Relaxed structures: Pm-3m FeCo(110) on Fm-3m CdF2(110)

2 cells of FeCo(110) on 1 of CdF2(110), with [1-10] along [1-10]; the film is strained by −4.9% and −4.9% in the plane and +5.4% along its normal. The learned potential PET-MAD placed the film on the substrate, for up to three pairs of terminations. DFT then relaxed up to 6 Å on each side of the interface, with the rest of the substrate held and the rest of the film rigid, and the same atoms of each slab alone.

The interface (10 Cd, 12 Co, 20 F and 12 Fe atoms), relaxed in r2SCAN+rVV10:
54
Lattice="3.8031 0 0 0 5.3784 0 0 0 43.2" pbc="T T F"
F 0.003 1.417 6.637
F 3.801 3.964 6.631
Cd 1.903 2.69 6.828
Cd 3.802 5.378 8.478
F 1.902 1.318 8.61
F 1.9 4.059 8.613
F 3.802 1.342 10.459
Cd 1.901 2.689 10.494
F 3.801 4.034 10.458
Cd 0 0 12.36
F 1.902 1.345 12.36
F 1.902 4.034 12.36
F 0 1.345 14.261
Cd 1.902 2.689 14.261
F 0 4.034 14.261
Cd 0 0 16.163
F 1.902 1.345 16.163
F 1.902 4.034 16.163
F 0 1.345 18.064
Cd 1.902 2.689 18.064
F 0 4.034 18.064
Cd 0.001 5.378 19.947
F 1.903 1.348 19.958
F 1.903 4.029 19.958
F 0.001 1.336 21.844
F 0.001 4.04 21.844
Cd 1.903 2.688 21.854
Cd 0.002 5.377 23.71
F 1.903 1.402 23.775
F 1.904 3.973 23.774
Fe 1.907 1.326 25.873
Fe 1.907 4.046 25.871
Co 0.005 2.686 26.241
Co 0.005 5.375 26.295
Fe 0.006 1.35 28.15
Co 1.908 2.686 28.109
Co 1.908 5.375 28.132
Fe 0.006 4.021 28.15
Fe 1.908 1.341 30.173
Co 0.007 2.686 30.197
Fe 1.908 4.03 30.173
Co 0.007 5.375 30.194
Fe 0.006 1.341 32.236
Co 1.907 2.685 32.236
Fe 0.006 4.03 32.236
Co 1.907 5.375 32.236
Fe 1.907 1.341 34.343
Co 0.006 2.685 34.343
Fe 1.907 4.03 34.343
Co 0.006 5.375 34.343
Fe 0.006 1.341 36.451
Co 1.907 2.685 36.451
Fe 0.006 4.03 36.451
Co 1.907 5.375 36.451

The strained slab of Pm-3m FeCo(110) alone (12 Co and 12 Fe atoms), relaxed in r2SCAN+rVV10:
24
Lattice="3.8031 0 0 0 5.3784 0 0 0 24" pbc="T T F"
Fe 1.9 1.338 6.832
Fe 1.9 4.027 6.832
Co 3.801 2.683 7.008
Co 3.801 5.372 7.008
Fe 3.801 1.338 8.94
Co 1.9 2.683 8.945
Fe 3.801 4.027 8.94
Co 1.9 5.372 8.945
Fe 1.899 1.338 10.999
Co 3.801 2.683 11.003
Fe 1.899 4.027 10.999
Co 3.801 5.372 11.003
Fe 3.801 1.338 13.054
Co 1.899 2.683 13.054
Fe 3.801 4.027 13.054
Co 1.899 5.372 13.054
Fe 1.899 1.338 15.161
Co 3.801 2.683 15.161
Fe 1.899 4.027 15.161
Co 3.801 5.372 15.161
Fe 3.801 1.338 17.269
Co 1.899 2.683 17.269
Fe 3.801 4.027 17.269
Co 1.899 5.372 17.269
